Relaxed surfaces of Ni2CrO5 (I41/amd)

Miller indices refer to the conventional cell with roughly a = 5.6 Å, c = 12.2 Å. A slab's termination, or an adsorbate's site, needn't be the most stable one. Unless it was free, the lattice is the bulk crystal's, which may come from another functional.

A (001) slab (4 Cr, 8 Ni and 20 O atoms), relaxed in r2SCAN+U:
32
Lattice="5.4951 0 0 0 5.4951 0 0 0 26.5579" pbc="T T F"
O 2.807 0.048 7.509
O 2.807 2.7 7.509
Ni 4.034 4.121 7.681
Cr 2.72 1.374 8.465
O 5.398 4.121 8.797
O 1.283 1.374 9.313
O 4.009 1.374 9.496
Ni 0.025 0.023 10.221
Ni 0.025 2.724 10.221
O 1.493 4.121 10.756
O 4.24 4.121 11.022
O 0.032 1.374 11.706
Cr 2.783 4.121 11.775
O 2.718 0.007 12.672
O 2.718 2.74 12.672
Ni 1.362 1.374 13.289
Ni 4.109 1.374 13.269
O 5.465 0.007 13.886
O 5.465 2.74 13.886
Cr 0.036 4.121 14.783
O 2.78 1.374 14.851
O 1.493 4.121 15.536
O 4.241 4.121 15.802
Ni 2.773 0.023 16.337
Ni 2.773 2.724 16.337
O 1.262 1.374 17.061
O 4.031 1.374 17.245
O 2.651 4.121 17.761
Cr 5.467 1.374 18.093
Ni 1.287 4.121 18.877
O 0.059 0.048 19.049
O 0.059 2.7 19.049

A (001) slab (4 Cr, 8 Ni and 20 O atoms), relaxed in r2SCAN+U with the first 16 atoms held:
32
Lattice="5.4951 0 0 0 5.4951 0 0 0 27.4577" pbc="T T F"
O 2.748 0.004 11.109
O 2.748 2.743 11.109
Ni 1.374 1.374 11.744
Ni 4.121 1.374 11.744
O 0 0.004 12.379
O 0 2.743 12.379
O 2.748 1.374 13.279
Cr 0 4.121 13.279
O 1.378 4.121 14.179
O 4.117 4.121 14.179
Ni 2.748 0 14.814
Ni 2.748 2.748 14.814
O 1.378 1.374 15.449
O 4.117 1.374 15.449
Cr 0 1.374 16.348
O 2.748 4.121 16.348
O 0 4.121 7.251
Ni 0 2.816 8.709
Ni 0 5.427 8.709
O 1.357 4.121 9.243
O 4.138 4.121 9.243
O 0 1.374 9.947
Cr 2.748 4.121 10.175
O 0 2.766 17.272
O 0 5.477 17.272
Ni 1.471 4.121 17.809
Ni 4.024 4.121 17.809
O 2.748 2.803 18.549
O 2.748 5.439 18.549
Cr 2.748 1.374 19.542
O 1.455 1.374 20.431
O 4.04 1.374 20.431

A (103) slab (8 Cr, 16 Ni and 40 O atoms), relaxed in r2SCAN+U with the first 27 atoms held:
64
Lattice="5.4951 0 0 -2.7476 10.2776 0 0 0 28.0369" pbc="T T F"
Cr 1.374 8.991 11.967
O 0.004 2.213 12.066
O 2.743 2.213 12.066
O 1.374 7.348 12.068
Ni 1.374 0.732 12.377
Ni 0 5.87 12.377
Ni 2.748 5.87 12.377
O 4.121 4.393 12.686
O -0.004 9.528 12.689
O 2.752 9.528 12.689
Cr 4.121 2.75 12.788
O -1.374 6.787 13.608
O 1.374 5.151 13.705
Ni -1.374 8.806 14.018
O 4.121 2.182 14.332
O 1.374 0.547 14.429
Cr 1.374 4.584 15.249
O -0.004 8.083 15.348
O 2.752 8.083 15.348
O 1.374 2.941 15.351
Ni 0 1.463 15.66
Ni 2.748 1.463 15.66
Ni -1.374 6.602 15.66
O -0.004 5.121 15.971
O 2.752 5.121 15.971
O 1.374 10.263 15.968
Cr 1.374 8.621 16.07
O 4.121 3.342 7.107
Ni 1.374 7.764 7.796
O 1.374 9.528 7.912
O 0.065 6.565 8.563
O 2.683 6.565 8.563
Cr 4.121 3.101 8.66
O 4.121 1.49 9.049
O -1.374 8.794 9.192
Ni 0.014 10.275 9.175
Ni 2.734 10.275 9.175
O 0.023 3.731 9.339
O 2.725 3.731 9.339
Ni 1.374 5.205 9.269
Cr -1.374 7.082 9.348
O 1.374 0.944 10.217
O 1.374 9.496 10.414
Ni 1.374 2.95 10.691
O -1.374 6.605 10.952
O 1.374 4.945 11.209
O 4.121 2.382 16.835
O 1.374 0.703 17.041
Ni 4.121 4.377 17.355
O 1.374 8.11 17.623
O -1.374 6.402 17.82
Cr 1.374 0.227 18.639
O -0.029 3.602 18.705
O 2.777 3.602 18.705
Ni 4.121 2.097 18.778
O -1.374 8.82 18.825
Ni 0.01 7.34 18.86
Ni 2.738 7.34 18.86
O 1.374 5.844 19.051
O 0.031 0.827 19.318
O 2.717 0.827 19.318
Cr 1.374 4.211 19.395
O 1.374 7.955 20.133
O 1.374 3.933 20.934

A (112) slab (8 Cr, 16 Ni and 40 O atoms), relaxed in r2SCAN+U:
64
Lattice="7.2653 0 0 0 7.7713 0 0 0 27.4129" pbc="T T F"
O 1.969 5.74 7.341
O 5.499 5.991 7.369
Ni 1.785 7.549 7.708
O 7.223 0.01 8.341
O 3.539 3.898 8.473
O 2.283 1.224 8.672
Cr 2.254 4.838 8.714
Cr 5.853 6.809 8.657
Ni 0.4 1.911 8.865
Ni 4.169 2.077 8.863
O 5.935 2.74 8.931
O 4.603 0.073 9.061
O 0.976 3.862 9.07
O 6.084 5.786 9.949
O 2.47 5.871 10.003
Ni 6.688 3.888 10.397
Ni 3.163 7.759 10.482
O 3.61 1.916 10.795
O 0.115 1.988 10.844
O 5.138 3.873 11.728
O 1.565 7.762 11.755
O 0.23 4.869 12.016
Ni 2.049 5.806 12.021
Ni 5.698 5.836 11.986
O 3.892 6.769 12.044
Cr 0.282 0.966 12.108
Cr 3.865 2.904 12.094
O 6.231 0.005 12.368
O 2.578 3.876 12.419
O 0.478 1.922 13.431
O 4.128 1.932 13.393
Ni 1.001 3.876 13.702
Ni 4.692 7.761 13.706
O 1.565 5.817 14.014
O 5.215 5.808 13.976
O 6.726 3.891 15.039
O 3.115 7.762 14.988
Cr 5.411 4.852 15.299
Cr 1.828 6.789 15.314
O 5.463 0.983 15.392
Ni 3.644 1.92 15.386
Ni 7.26 1.95 15.421
O 1.801 2.883 15.363
O 4.128 3.877 15.652
O 0.555 7.759 15.68
O 2.084 5.802 16.612
O 5.578 5.874 16.564
Ni 2.53 3.873 16.925
Ni 6.271 0.002 17.01
O 3.223 1.984 17.404
O 6.874 1.9 17.459
O 1.089 3.959 18.345
O 4.717 7.747 18.338
Ni 5.294 5.795 18.542
Ni 1.523 5.962 18.544
O 7.023 6.626 18.476
Cr 3.438 0.951 18.693
O 3.409 5.109 18.736
Cr 7.106 2.923 18.751
O 2.153 0.012 18.932
O 5.736 3.895 19.068
Ni 3.908 3.662 19.699
O 0.196 2.105 20.038
O 3.722 1.853 20.066

A (114) slab (10 Cr, 20 Ni and 50 O atoms, net moment 2 μB), relaxed in r2SCAN+U with the first 34 atoms held:
80
Lattice="7.7713 0 0 3.8856 9.9035 0 0 0 27.7388" pbc="T T F"
Ni 1.943 1.903 11.461
Ni 7.771 6.854 11.461
O 7.774 2.294 11.961
O 5.831 7.25 11.957
O 2.914 3.616 12.063
Cr 6.8 3.616 12.063
O 7.774 4.939 12.165
O 9.717 9.886 12.169
Ni 7.771 0.378 12.665
Ni 9.714 5.33 12.665
O 1.94 0.774 13.162
O 3.883 5.721 13.165
Cr 4.857 7.044 13.267
O 8.743 7.044 13.267
O 5.825 3.409 13.373
O 3.883 8.366 13.369
Ni 3.886 3.805 13.869
Ni 9.714 8.757 13.869
O 1.946 4.201 14.366
O 7.774 9.148 14.37
Cr 2.914 0.567 14.472
O 6.8 0.567 14.472
O 3.889 1.89 14.574
O 5.831 6.837 14.577
Ni 5.828 2.281 15.074
Ni 7.771 7.233 15.074
O 7.768 2.672 15.574
O 9.711 7.629 15.57
O 4.857 3.995 15.676
Cr 8.743 3.995 15.676
O 1.94 0.36 15.782
O 7.768 5.317 15.778
Ni 7.771 0.756 16.278
Ni 5.828 5.708 16.278
O 1.805 3.224 7.02
O 7.724 1.624 8.206
Ni 5.83 1.953 8.243
Cr 8.723 3.063 8.32
O 9.85 6.597 8.251
O 4.866 3.386 8.541
O 7.684 4.303 8.467
Ni 5.947 5.016 9.153
Ni 7.7 0.06 9.355
O 5.753 0.357 9.422
Cr 2.907 6.647 9.579
O 3.884 8.052 9.601
O 1.959 2.907 9.655
O 3.992 5.412 9.69
O 6.694 6.666 9.739
Ni 3.834 3.492 10.265
Ni 5.765 8.263 10.281
O 1.08 0.155 10.844
Cr 4.843 0.167 10.846
O 5.815 3.814 10.778
O 7.727 8.783 10.76
O 9.673 6.492 10.905
O 3.904 1.5 10.968
O 5.858 1.11 16.823
O 3.887 6.118 16.801
O 6.726 7.424 16.909
Cr 2.95 7.471 16.886
O 1.962 3.822 16.963
O 3.984 8.764 16.951
Ni 5.916 9.192 17.442
Ni 3.967 4.161 17.473
O 5.873 4.614 18.04
O 3.833 2.25 18.138
O 7.737 9.422 18.149
Cr 4.852 0.916 18.172
O 1.104 0.986 18.152
O 9.825 7.401 18.239
Ni 7.915 7.487 18.407
Ni 1.978 2.763 18.651
O 2.994 4.328 19.176
Ni 7.508 1.29 19.345
O 7.907 3.184 19.338
Cr 6.827 4.533 19.413
O 7.674 5.937 19.506
O 5.733 0.91 19.616
O 5.909 4.36 20.667
